Relaxed structures from a DFT study of an O vacancy holding one H in amorphous In-Ga oxide (In:Ga = 1:1)

They can include metastable forms and reference structures, such as a clean host or a free molecule. Learned potentials proposed many of the starting structures, and made any amorphous part.

A periodic cell (Ga36HIn36O107, charge -1), relaxed in r2SCAN:
180
Lattice="13.2056 0 0 0 13.2056 0 0 0 13.2056" pbc="T T T"
Ga 1.813 6.38 0.134
Ga 12.572 8.644 0.42
In 10.561 4.636 0.475
O 6.442 8.398 0.557
In 1.002 3.235 0.651
O 7.181 3.419 0.841
O 9.152 6.349 0.822
O 4.437 3.207 0.854
Ga 2.455 9.334 0.939
Ga 5.782 4.565 0.969
O 2.953 7.544 0.986
In 6.535 12.764 1.086
O 9.697 2.601 1.194
O 11.73 11.131 1.37
O 1.587 11.838 1.425
O 1.529 5.149 1.491
O 0.659 9.312 1.533
O 4.519 0.009 1.612
In 11.355 1.459 1.724
O 9.293 9.238 1.745
Ga 7.473 9.477 1.675
O 4.02 9.923 1.715
O 2.161 1.855 1.79
O 11.725 7.915 1.91
O 7.716 11.276 1.874
Ga 3.977 1.76 2.003
Ga 9.923 7.512 2.03
In 4.887 7.891 2.001
O 5.398 5.818 2.25
In 9.775 11.266 2.364
Ga 0.066 11.545 2.417
O 13.004 2.625 2.459
O 10.857 5.166 2.454
In 8.137 2.559 2.603
O 10.102 0.119 2.754
O 6.968 0.869 2.753
In 3.493 11.67 2.805
O 12.831 0.081 2.999
O 6.515 8.845 3.103
Ga 1.098 1.268 3.216
Ga 12.767 8.691 3.239
In 2.266 5.87 3.422
O 7.332 4.336 3.495
In 12.156 4.1 3.672
O 9.203 7.229 3.709
O 3.592 7.615 3.725
O 4.547 1.996 3.763
O 2.268 13.006 3.829
O 13.052 10.427 3.877
O 9.644 3.094 4.048
Ga 5.709 5.079 3.991
In 9.213 5.157 3.99
O 0.955 7.675 3.973
O 3.842 4.636 4.11
Ga 2.355 9.25 4.068
Ga 5.835 0.707 4.205
O 4.961 12.254 4.448
O 10.332 11.078 4.488
In 11.221 13.117 4.521
O 0.725 4.946 4.631
Ga 7.149 8.368 4.711
O 1.691 2.026 4.84
O 11.63 8.487 4.785
O 6.248 6.705 4.946
O 12.047 2.408 5.093
O 11.311 5.407 5.125
Ga 3.974 3.131 5.26
O 7.566 11.775 5.283
Ga 9.993 7.624 5.447
Ga 2.58 0.434 5.514
Ga 10.267 2.404 5.619
In 12.921 6.785 5.6
O 8.633 8.931 5.634
Ga 12.035 10.411 5.608
O 6.752 1.335 5.694
In 4.356 7.809 5.698
Ga 5.832 11.179 5.693
O 9.679 0.67 5.759
O 5.697 3.937 5.781
O 5.857 9.324 5.764
O 2.856 9.261 5.871
Ga 9.053 10.746 5.888
O 12.464 12.258 5.892
O 8.918 5.949 5.986
H 2.853 6.306 5.954
In 0.639 3.305 6.123
Ga 8.015 0.176 6.448
O 3.861 1.487 6.363
O 2.89 3.793 6.795
In 6.961 5.823 6.79
O 2.082 12.491 6.857
O 11.114 7.274 6.958
Ga 6.598 2.762 7.058
O 13.027 9.742 7.058
O 10.527 10.412 7.061
O 9.982 3.15 7.22
In 10.637 5.134 7.182
O 0.99 7.168 7.17
Ga 3.275 5.563 7.319
O 4.923 6.531 7.295
O 5.451 11.723 7.441
O 8.527 11.878 7.542
O 0.384 1.872 7.608
O 12.809 4.612 7.578
In 1.708 9.102 7.601
In 13.133 13.088 7.64
O 7.742 1.359 8.024
O 7.348 4.241 8.023
Ga 3.467 2.296 8.076
O 7.403 7.356 8.173
In 11.544 8.818 8.34
In 3.521 12.102 8.282
O 11.032 0.116 8.414
O 5.251 2.769 8.405
O 3.541 8.767 8.63
Ga 10.227 11.672 8.556
In 9.701 1.771 8.841
In 5.477 7.996 8.837
In 0.598 6.076 8.865
In 6.983 11.338 8.92
O 2.677 5.65 9.029
O 9.988 5.724 9.022
In 13.039 3.127 9.217
O 3.742 0.725 9.257
O 2.223 2.839 9.373
Ga 8.739 7.067 9.373
O 0.947 12.51 9.377
O 9.816 8.518 9.534
O 1.177 9.702 9.642
O 11.54 10.661 9.625
O 12.582 7.504 9.688
In 5.986 1.419 9.831
O 10.957 3.246 9.821
O 6.34 9.622 9.795
In 6.42 4.565 9.934
O 8.931 11.4 10.016
O 5.464 6.353 10.072
Ga 0.063 11.075 10.134
O 3.928 11.248 10.119
O 0.559 4.717 10.44
O 6.672 12.766 10.405
In 1.818 1.046 10.519
Ga 2.469 4.387 10.546
O 13.052 1.6 10.625
Ga 10.018 4.807 10.61
In 3.018 9.427 10.585
O 7.246 2.851 10.67
O 8.205 5.871 10.794
O 9.554 1.049 10.882
O 4.411 4.049 10.949
In 9.842 9.766 11.193
Ga 12.14 7.155 11.398
Ga 8.646 12.711 11.408
Ga 4.513 6.395 11.629
O 4.448 8.294 11.622
In 4.574 12.528 11.611
In 11.351 2.091 11.69
O 5.039 1.33 11.807
O 11.029 5.814 11.825
O 2.767 5.85 11.873
O 8.139 8.763 11.855
In 6.164 9.532 11.902
O 9.663 3.659 12.031
O 13.092 11.485 11.973
O 2.546 13.052 12.046
O 2.216 2.906 12.105
O 11.485 8.789 12.171
Ga 4.074 2.804 12.267
O 9.865 11.526 12.417
In 8.122 2.38 12.507
O 2.293 10.096 12.475
In 7.745 6.863 12.633
O 5.89 5.76 12.744
O 0.292 7.241 12.73
O 5.769 11.355 12.801
Ga 1.544 11.761 12.806
O 7.85 0.36 12.892
Ga 11.555 11.985 12.92
O 11.743 0.564 13.121
O 12.235 3.347 13.187

A periodic cell (Ga36HIn36O107, charge -1), relaxed in HSE06:
180
Lattice="13.2056 0 0 0 13.2056 0 0 0 13.2056" pbc="T T T"
Ga 1.845 6.381 0.149
Ga 12.588 8.603 0.43
In 10.561 4.642 0.47
O 6.437 8.416 0.545
In 1.002 3.258 0.673
O 7.181 3.42 0.818
O 9.172 6.373 0.805
O 4.448 3.213 0.866
Ga 5.788 4.574 0.95
O 2.983 7.564 0.967
Ga 2.464 9.346 0.952
In 6.519 12.764 1.037
O 9.682 2.574 1.185
O 11.755 11.136 1.409
O 1.591 11.816 1.419
O 1.556 5.164 1.517
O 0.667 9.283 1.538
O 4.533 0.021 1.633
In 11.343 1.459 1.734
Ga 7.474 9.485 1.66
O 4.029 9.932 1.726
O 2.163 1.886 1.813
O 9.29 9.242 1.767
O 7.731 11.286 1.804
O 11.727 7.91 1.924
Ga 3.98 1.768 2.018
Ga 9.925 7.52 2.036
In 4.888 7.909 2.005
O 5.39 5.833 2.223
In 9.779 11.253 2.361
Ga 0.092 11.543 2.447
O 12.982 2.619 2.452
O 10.839 5.116 2.453
In 8.115 2.576 2.586
O 10.125 0.089 2.744
O 6.978 0.871 2.715
In 3.513 11.676 2.812
O 12.84 0.072 3.023
O 6.542 8.823 3.087
Ga 1.09 1.268 3.214
Ga 12.784 8.683 3.246
O 7.328 4.365 3.447
In 2.284 5.862 3.457
In 12.173 4.12 3.67
O 9.226 7.201 3.708
O 3.599 7.601 3.732
O 4.573 2.003 3.769
O 2.298 13.022 3.815
O 13.062 10.414 3.892
Ga 5.723 5.115 3.96
In 9.207 5.14 3.995
O 0.955 7.659 3.985
O 9.577 3.081 4.067
O 3.882 4.649 4.144
Ga 2.363 9.27 4.084
Ga 5.858 0.699 4.182
O 5.013 12.232 4.4
O 10.329 11.052 4.478
In 11.208 13.068 4.512
O 0.732 4.938 4.63
Ga 7.145 8.355 4.708
O 11.641 8.483 4.797
O 1.615 1.992 4.857
O 6.258 6.696 4.953
O 12.033 2.479 5.084
O 11.319 5.441 5.118
Ga 4.058 3.14 5.289
O 7.598 11.749 5.302
Ga 10.001 7.596 5.439
Ga 2.549 0.45 5.509
Ga 10.264 2.403 5.611
In 12.925 6.789 5.597
O 8.638 8.903 5.622
Ga 12.043 10.39 5.62
O 9.706 0.66 5.744
O 6.748 1.284 5.702
In 4.351 7.807 5.7
O 5.848 9.315 5.723
Ga 5.851 11.169 5.664
O 5.767 3.912 5.799
O 2.844 9.235 5.894
Ga 9.062 10.71 5.888
O 12.444 12.243 5.897
O 8.911 5.917 5.985
H 2.831 6.319 5.972
In 0.619 3.304 6.125
O 3.835 1.494 6.347
Ga 8.046 0.168 6.451
O 2.918 3.8 6.791
In 6.954 5.798 6.8
O 2.072 12.505 6.853
O 11.095 7.271 6.964
Ga 6.63 2.732 7.094
O 13.013 9.73 7.083
O 10.517 10.414 7.07
O 10.017 3.155 7.214
In 10.646 5.135 7.178
O 0.961 7.17 7.172
Ga 3.284 5.563 7.332
O 4.923 6.537 7.283
O 5.439 11.681 7.4
O 0.35 1.881 7.611
O 12.815 4.614 7.58
In 1.695 9.081 7.615
O 8.512 11.863 7.574
In 13.107 13.1 7.623
O 7.826 1.387 7.984
Ga 3.437 2.304 8.065
O 7.307 4.247 8.075
O 7.382 7.34 8.178
In 3.555 12.126 8.224
In 11.526 8.806 8.342
O 11.011 0.105 8.415
O 5.239 2.703 8.381
Ga 10.196 11.673 8.569
O 3.512 8.707 8.652
In 9.742 1.783 8.837
In 5.464 7.991 8.849
In 0.599 6.077 8.859
In 6.951 11.362 8.921
O 2.664 5.649 9.027
O 9.963 5.708 9.013
O 3.62 0.73 9.225
In 13.062 3.146 9.226
O 2.202 2.856 9.379
Ga 8.734 7.063 9.356
O 0.841 12.507 9.364
O 9.792 8.526 9.528
O 1.144 9.68 9.648
O 11.491 10.647 9.647
O 12.559 7.484 9.68
O 10.977 3.256 9.828
O 6.326 9.633 9.783
In 5.897 1.498 9.911
In 6.457 4.602 9.993
O 5.445 6.348 10.072
Ga 0.031 11.054 10.129
O 3.801 11.245 10.061
O 8.886 11.47 10.085
O 6.351 12.776 10.248
O 0.561 4.742 10.438
In 1.792 1.001 10.459
O 13.069 1.631 10.634
Ga 2.472 4.391 10.556
Ga 10.045 4.815 10.609
In 2.992 9.419 10.576
O 7.233 2.86 10.707
O 8.209 5.909 10.807
O 9.631 1.08 10.907
O 4.415 4.012 10.938
In 9.862 9.756 11.192
Ga 12.166 7.143 11.4
In 4.546 12.512 11.519
Ga 8.871 12.718 11.505
Ga 4.523 6.438 11.64
O 4.463 8.323 11.595
In 11.395 2.122 11.706
O 4.968 1.322 11.838
O 11.045 5.814 11.825
O 2.797 5.856 11.885
O 8.148 8.809 11.884
In 6.169 9.558 11.891
O 9.668 3.677 12.032
O 13.121 11.476 11.973
O 2.531 13.053 12.01
O 2.197 2.972 12.141
O 11.506 8.77 12.177
Ga 4.04 2.814 12.289
O 9.976 11.497 12.438
In 8.15 2.382 12.513
O 2.308 10.086 12.479
In 7.758 6.9 12.638
O 5.912 5.775 12.728
O 0.308 7.213 12.739
O 7.837 0.344 12.812
O 5.734 11.376 12.757
Ga 1.575 11.752 12.798
Ga 11.644 11.985 12.969
O 11.747 0.573 13.136
O 12.241 3.375 13.196

A periodic cell (Ga36In36O108), relaxed in r2SCAN:
180
Lattice="13.2056 0 0 0 13.2056 0 0 0 13.2056" pbc="T T T"
Ga 1.863 6.465 0.18
Ga 12.606 8.681 0.354
O 3.352 11.073 0.431
In 10.565 4.742 0.463
O 6.19 8.586 0.502
In 0.991 3.248 0.668
O 4.402 3.287 0.849
O 7.155 3.387 0.84
O 9.069 6.423 0.803
O 3.045 7.72 0.93
Ga 2.413 9.469 0.89
Ga 5.806 4.563 0.969
O 9.733 2.705 1.206
In 6.68 12.885 1.159
O 11.592 11.244 1.421
O 1.183 12.158 1.367
O 4.574 0.193 1.496
O 1.634 5.175 1.502
O 0.589 9.369 1.55
Ga 7.296 9.592 1.621
O 9.125 9.326 1.695
In 11.326 1.516 1.811
O 2.172 1.834 1.835
O 11.603 8.051 1.83
Ga 4 1.904 2.02
In 4.94 7.629 1.957
Ga 9.81 7.628 1.985
O 7.575 11.328 2.153
In 3.129 12.053 2.318
O 10.837 5.278 2.444
O 5.319 5.637 2.361
In 9.666 11.325 2.403
O 12.991 2.704 2.459
Ga 13.07 11.66 2.488
In 8.189 2.617 2.61
O 3.013 9.969 2.699
O 10.074 0.173 2.826
O 6.976 0.953 2.838
O 6.457 8.717 3.032
O 12.809 0.195 3.206
Ga 12.689 8.759 3.154
Ga 1.108 1.372 3.333
In 2.313 5.661 3.437
O 7.388 4.383 3.457
In 12.156 4.226 3.671
O 9.087 7.319 3.695
O 3.592 7.404 3.704
O 4.557 2.063 3.785
O 0.895 7.708 3.85
Ga 2.338 8.86 3.942
O 13.116 10.456 3.894
O 9.72 3.158 4.047
In 9.232 5.221 3.994
O 2.302 13.061 3.964
Ga 5.762 4.963 4.162
Ga 5.872 0.837 4.298
O 3.866 4.629 4.368
O 10.374 11.094 4.476
O 1.737 2.536 4.614
Ga 7.348 8.293 4.569
In 11.215 13.083 4.605
O 0.692 5.109 4.654
O 11.615 8.512 4.718
O 4.907 12.449 4.784
O 6.306 6.735 4.959
O 12.111 2.58 5.138
O 11.311 5.587 5.099
Ga 3.483 2.952 5.15
O 7.659 11.874 5.274
Ga 10.083 7.608 5.443
Ga 10.325 2.489 5.632
In 4.56 7.938 5.562
O 8.72 8.944 5.642
O 2.925 9.23 5.611
O 6.021 9.409 5.639
Ga 12.11 10.35 5.611
Ga 3.201 12.943 5.584
In 13.066 6.954 5.671
O 9.765 0.748 5.8
O 6.797 1.402 5.761
Ga 5.986 11.235 5.765
O 6.022 4.117 5.891
Ga 9.129 10.744 5.886
O 8.963 6.027 6.011
O 12.544 12.216 5.992
In 0.626 3.439 6.153
O 3.592 1.408 6.345
Ga 8.096 0.223 6.475
O 2.85 3.854 6.834
In 6.996 5.796 6.827
O 0 9.298 6.785
O 2.681 11.789 6.932
O 1.604 6.767 6.958
O 11.278 7.301 6.975
O 10.688 10.37 7.015
Ga 6.675 2.795 7.146
O 10.032 3.223 7.236
In 10.688 5.199 7.186
O 4.65 6.67 7.195
Ga 3.131 5.619 7.395
In 1.93 9.734 7.372
O 5.744 11.76 7.544
O 8.697 11.85 7.486
O 0.407 1.984 7.619
O 12.828 4.729 7.618
In 12.911 0.095 7.702
O 7.838 1.375 8.013
Ga 3.478 2.199 8.079
O 7.301 7.382 8.146
O 7.408 4.251 8.171
O 5.264 2.651 8.408
In 11.586 8.828 8.37
O 10.961 0.198 8.456
O 3.706 9.355 8.525
Ga 10.318 11.678 8.541
In 3.94 11.769 8.631
In 0.726 6.175 8.835
In 9.668 1.884 8.906
In 5.386 8.053 8.856
O 9.954 5.818 8.996
In 7.242 11.325 8.973
O 3.763 0.581 9.22
In 13.023 3.229 9.245
O 2.765 5.696 9.186
Ga 8.673 7.132 9.338
O 0.884 12.611 9.252
O 2.308 2.809 9.417
O 1.243 9.906 9.449
O 9.8 8.558 9.539
O 11.651 10.673 9.481
O 12.726 7.576 9.68
O 6.453 9.615 9.736
O 10.946 3.349 9.841
In 5.851 1.294 9.956
In 6.407 4.528 9.985
O 5.457 6.341 10.019
O 9.114 11.405 10.015
Ga 0.081 11.186 10.111
In 1.787 1.009 10.446
O 0.574 4.795 10.419
O 6.962 12.819 10.4
O 13.03 1.66 10.591
Ga 2.456 4.389 10.611
Ga 9.995 4.908 10.595
O 4.143 11.157 10.629
O 7.119 2.777 10.748
In 2.872 9.462 10.651
O 8.164 5.949 10.787
O 9.598 1.131 10.936
O 4.435 4.086 11.024
In 9.814 9.765 11.258
Ga 12.214 7.157 11.375
O 4.418 8.304 11.401
Ga 8.652 12.78 11.418
Ga 4.499 6.393 11.575
In 11.375 2.175 11.725
O 11.006 5.913 11.796
In 6.042 9.706 11.793
O 4.877 1.24 11.87
O 2.772 5.882 11.928
O 8.052 8.889 11.932
O 12.959 11.615 11.905
O 9.635 3.778 12.03
O 2.306 13.018 12.008
O 2.196 2.976 12.133
O 11.544 8.822 12.085
Ga 4.047 2.805 12.284
O 1.626 9.759 12.347
In 4.325 12.467 12.283
In 8.175 2.429 12.502
O 9.809 11.56 12.456
In 7.69 6.969 12.594
O 0.253 7.16 12.813
Ga 1.433 11.633 12.805
O 5.828 5.907 12.853
O 6.068 11.469 12.882
Ga 11.486 12.09 12.942
O 7.989 0.446 12.992
O 11.703 0.662 13.187
O 12.26 3.489 13.151

A periodic cell (Ga36HIn36O107, charge +1), relaxed in r2SCAN:
180
Lattice="13.2056 0 0 0 13.2056 0 0 0 13.2056" pbc="T T T"
Ga 1.861 6.416 0.18
In 10.648 4.611 0.408
O 6.504 8.366 0.548
Ga 12.553 8.723 0.498
O 3.057 7.676 0.74
In 0.961 3.252 0.841
O 7.359 3.445 0.752
Ga 5.852 4.464 0.89
O 9.126 6.208 0.895
Ga 2.506 9.438 0.891
O 4.566 3.031 0.99
O 11.818 10.949 1.229
In 6.686 12.667 1.157
O 1.643 11.779 1.395
O 1.679 5.147 1.532
O 0.774 9.299 1.534
O 4.517 13.06 1.516
In 11.423 1.288 1.608
O 10.023 2.845 1.711
Ga 7.542 9.312 1.798
O 2.151 1.78 1.875
O 5.303 5.858 1.928
In 4.844 7.956 1.931
O 3.96 9.919 1.878
O 7.809 11.125 1.931
O 11.798 8.099 2.037
O 9.331 8.972 1.962
Ga 3.965 1.598 2.098
Ga 10.175 7.183 2.105
O 11.322 5.482 2.151
In 9.879 11.049 2.339
Ga 0.091 11.485 2.299
O 12.928 2.644 2.496
In 8.075 2.632 2.579
O 10.149 13.135 2.6
O 6.889 0.947 2.735
O 12.823 0.02 2.828
In 3.596 11.673 2.949
Ga 0.975 1.259 3.228
O 6.449 8.777 3.187
O 6.841 4.259 3.315
Ga 13.049 8.671 3.276
In 11.361 3.856 3.393
In 2.258 5.662 3.517
Ga 5.419 5.494 3.744
O 3.879 7.13 3.684
O 9.537 6.842 3.816
O 0.013 10.479 3.831
O 4.255 1.544 3.935
O 1.054 7.491 4.004
O 2.099 12.894 3.983
O 9.298 3.342 4.23
Ga 5.885 0.71 4.279
O 3.949 4.55 4.341
In 8.34 5.241 4.312
O 5.12 12.199 4.428
In 11.251 13.141 4.429
O 2.827 10.418 4.47
O 10.494 11.043 4.487
O 1.428 2.043 4.821
O 11.701 2.105 4.794
O 11.84 8.51 4.824
O 6.561 6.524 4.92
Ga 6.948 8.356 4.869
In 2.876 8.432 5.02
O 11.719 4.837 5.241
O 1.211 5.064 5.201
O 7.671 11.709 5.248
Ga 2.855 0.918 5.304
Ga 10.125 7.762 5.288
Ga 1.579 11.506 5.345
O 8.654 8.898 5.478
O 9.613 0.577 5.599
Ga 10.04 2.339 5.603
In 12.969 6.588 5.605
Ga 12.188 10.374 5.553
Ga 5.945 11.21 5.732
O 12.749 12.355 5.707
O 6.736 1.243 5.802
Ga 9.18 10.675 5.813
In 0.135 3.356 5.858
Ga 4.222 3.734 5.942
O 5.898 9.364 6.035
O 6.046 3.911 6.18
O 8.831 5.595 6.232
H 4.463 6.996 6.341
Ga 8.056 0.054 6.412
O 3.671 2.056 6.502
O 0.692 10.266 6.477
O 2.503 12.656 6.588
O 10.945 7.102 6.775
O 10.855 10.206 6.956
In 6.947 5.644 7.07
In 10.606 5.03 7.229
O 4.923 6.824 7.181
O 10.149 2.989 7.257
Ga 6.796 2.612 7.398
O 0.206 7.654 7.357
O 8.787 11.678 7.435
O 0.224 2.019 7.455
O 5.704 11.85 7.48
In 13.108 0.02 7.578
O 3.49 4.341 7.593
In 1.91 8.866 7.612
O 12.8 4.747 7.701
O 7.974 1.181 7.995
In 5.685 8.718 8.091
Ga 3.571 2.422 8.339
O 7.288 7.329 8.252
In 11.524 8.485 8.288
O 3.773 9.697 8.299
In 3.7 11.952 8.295
O 11.125 13.177 8.323
O 7.446 4.131 8.428
Ga 3.827 5.902 8.434
Ga 10.424 11.482 8.491
O 5.405 2.465 8.628
In 9.856 1.638 8.857
In 0.609 6.207 8.898
O 2.514 7.049 8.876
In 7.258 11.483 8.939
O 9.975 5.736 9.065
O 1.008 12.355 9.149
O 3.652 0.653 9.223
In 13.12 3.2 9.168
Ga 8.66 7.027 9.437
O 9.737 8.502 9.396
O 2.175 2.795 9.502
O 11.701 10.416 9.462
O 1.334 9.553 9.633
O 6.471 9.752 9.684
O 11.015 3.236 9.826
O 5.041 5.997 9.815
O 12.489 7.441 9.842
Ga 0.173 10.911 9.985
O 9.181 11.363 9.963
In 5.747 1.134 10.166
In 6.393 4.428 10.242
In 1.793 0.821 10.35
O 13.061 1.496 10.395
O 0.732 4.774 10.404
O 4.067 11.428 10.361
In 3.211 9.537 10.492
O 7.035 12.771 10.515
Ga 10.011 4.73 10.602
O 8.15 5.793 10.837
O 9.688 0.981 10.895
O 7.036 2.62 10.867
O 4.312 3.692 11.035
Ga 2.392 4.121 10.955
In 9.882 9.649 11.12
O 4.599 8.293 11.424
Ga 8.747 12.659 11.428
Ga 12.141 7.101 11.547
In 11.477 2.02 11.615
Ga 4.496 6.449 11.565
O 8.168 8.598 11.706
O 11.011 5.74 11.826
In 6.302 9.536 11.808
O 13.074 11.323 11.837
O 2.815 5.782 11.917
O 4.907 1.021 12.082
O 9.71 3.533 12.063
O 2.307 13.155 12.136
O 11.435 8.727 12.256
In 4.229 12.264 12.276
O 2.173 2.879 12.364
O 9.837 11.372 12.422
In 8.175 2.25 12.459
Ga 4.026 2.568 12.467
O 5.916 5.593 12.496
O 2.563 10.322 12.461
In 7.773 6.799 12.706
O 0.285 7.231 12.848
Ga 1.389 11.761 12.792
Ga 11.539 11.849 12.811
O 5.897 11.251 12.899
O 11.809 0.42 13.004
O 8.089 0.296 13.054
O 12.283 3.224 13.137

A periodic cell (Ga36HIn36O107, charge +1), relaxed in HSE06:
180
Lattice="13.2056 0 0 0 13.2056 0 0 0 13.2056" pbc="T T T"
Ga 1.863 6.406 0.193
In 10.648 4.612 0.404
Ga 12.555 8.676 0.499
O 6.484 8.371 0.565
O 3.058 7.67 0.742
In 0.951 3.256 0.847
O 7.352 3.455 0.766
Ga 5.843 4.471 0.883
O 9.136 6.239 0.87
Ga 2.5 9.431 0.882
O 4.574 3.021 0.985
In 6.684 12.675 1.141
O 11.795 10.974 1.239
O 1.613 11.765 1.376
O 0.766 9.276 1.52
O 4.528 13.064 1.534
In 11.405 1.275 1.623
O 1.676 5.145 1.552
O 10.013 2.827 1.691
Ga 7.53 9.319 1.803
O 2.149 1.792 1.886
In 4.836 7.951 1.947
O 3.95 9.915 1.865
O 7.811 11.132 1.896
O 5.317 5.848 1.954
O 11.789 8.087 2.04
O 9.316 8.979 2.002
Ga 3.961 1.593 2.102
Ga 10.158 7.183 2.116
O 11.283 5.462 2.156
Ga 0.075 11.491 2.299
In 9.869 11.049 2.355
O 12.912 2.632 2.478
In 8.08 2.643 2.581
O 10.155 13.125 2.615
O 6.906 0.953 2.725
O 12.819 0.021 2.839
In 3.616 11.661 2.947
Ga 0.971 1.251 3.223
O 6.446 8.777 3.194
O 6.883 4.261 3.347
Ga 13.046 8.67 3.271
In 11.373 3.851 3.393
In 2.275 5.659 3.528
O 3.856 7.14 3.677
Ga 5.456 5.471 3.76
O 9.547 6.838 3.838
O 0.004 10.472 3.817
O 4.263 1.525 3.935
O 1.038 7.477 4
O 2.111 12.876 3.978
O 9.33 3.341 4.217
Ga 5.898 0.692 4.263
In 8.372 5.235 4.341
O 3.97 4.573 4.373
O 2.84 10.397 4.444
O 5.151 12.174 4.405
In 11.248 13.141 4.434
O 10.495 11.045 4.486
O 1.416 2.017 4.819
O 11.714 2.112 4.79
O 11.856 8.514 4.832
O 6.58 6.522 4.929
Ga 6.958 8.353 4.87
In 2.862 8.424 5.012
O 11.743 4.844 5.234
O 1.218 5.05 5.194
O 7.692 11.714 5.249
Ga 2.865 0.915 5.292
Ga 10.151 7.8 5.275
Ga 1.636 11.492 5.347
O 8.664 8.906 5.468
O 9.624 0.596 5.593
Ga 10.061 2.352 5.606
In 12.989 6.58 5.6
Ga 12.206 10.39 5.552
Ga 5.972 11.21 5.725
O 12.719 12.359 5.722
O 6.724 1.214 5.798
Ga 9.19 10.68 5.814
In 0.144 3.349 5.853
Ga 4.226 3.743 5.971
O 5.928 9.367 6.041
O 6.052 3.898 6.193
O 8.816 5.491 6.269
Ga 8.071 0.068 6.405
H 4.446 7.005 6.373
O 3.625 2.08 6.498
O 0.713 10.276 6.454
O 2.581 12.628 6.559
O 10.907 7.108 6.779
O 10.857 10.206 6.95
In 6.941 5.633 7.082
In 10.627 5.034 7.227
O 4.923 6.83 7.197
O 10.21 2.988 7.259
O 0.188 7.656 7.345
Ga 6.79 2.614 7.415
O 8.786 11.685 7.434
O 0.213 2.023 7.454
O 5.73 11.826 7.478
In 13.053 0.039 7.573
O 3.529 4.336 7.631
In 1.911 8.857 7.596
O 12.805 4.748 7.703
O 8.017 1.231 7.961
In 5.691 8.725 8.083
O 7.292 7.329 8.234
Ga 3.566 2.388 8.343
In 11.506 8.477 8.287
O 3.778 9.69 8.294
In 3.746 11.943 8.277
O 11.101 13.176 8.335
O 7.359 4.147 8.473
Ga 3.835 5.908 8.453
Ga 10.416 11.476 8.491
O 5.398 2.357 8.6
In 9.877 1.652 8.856
In 0.606 6.21 8.88
O 2.5 7.042 8.851
In 7.268 11.469 8.941
O 9.94 5.694 9.06
O 0.937 12.366 9.125
O 3.612 0.617 9.21
In 13.136 3.201 9.167
Ga 8.656 7.008 9.419
O 9.745 8.468 9.438
O 11.691 10.401 9.443
O 2.183 2.77 9.513
O 1.337 9.57 9.611
O 6.475 9.745 9.681
O 11.037 3.235 9.84
O 5.026 6.015 9.845
O 12.483 7.426 9.826
Ga 0.154 10.909 9.969
O 9.179 11.351 9.957
In 5.765 1.154 10.195
In 1.773 0.789 10.317
In 6.397 4.481 10.305
O 4.071 11.411 10.345
O 13.069 1.514 10.402
O 0.761 4.774 10.367
In 3.2 9.542 10.476
O 7.059 12.799 10.472
Ga 10.047 4.726 10.605
O 9.696 1.003 10.887
O 6.992 2.66 10.927
O 8.128 5.849 10.853
O 4.305 3.695 11.038
Ga 2.395 4.112 10.956
In 9.873 9.653 11.134
O 4.583 8.316 11.425
Ga 8.758 12.681 11.41
Ga 12.143 7.105 11.534
In 11.492 2.026 11.622
Ga 4.477 6.474 11.584
O 11.025 5.739 11.824
O 8.158 8.673 11.781
In 6.279 9.553 11.81
O 13.059 11.339 11.821
O 2.811 5.781 11.93
O 4.868 1.016 12.063
O 9.7 3.552 12.06
O 2.291 13.126 12.099
O 11.448 8.728 12.249
In 4.211 12.264 12.237
O 2.174 2.905 12.389
O 2.542 10.305 12.448
O 9.85 11.397 12.39
In 8.179 2.273 12.474
Ga 4.016 2.573 12.467
O 5.907 5.619 12.511
In 7.77 6.843 12.712
O 0.28 7.203 12.846
Ga 1.378 11.742 12.778
Ga 11.54 11.86 12.816
O 5.874 11.274 12.875
O 8.061 0.314 13.023
O 11.788 0.436 13.017
O 12.29 3.254 13.12
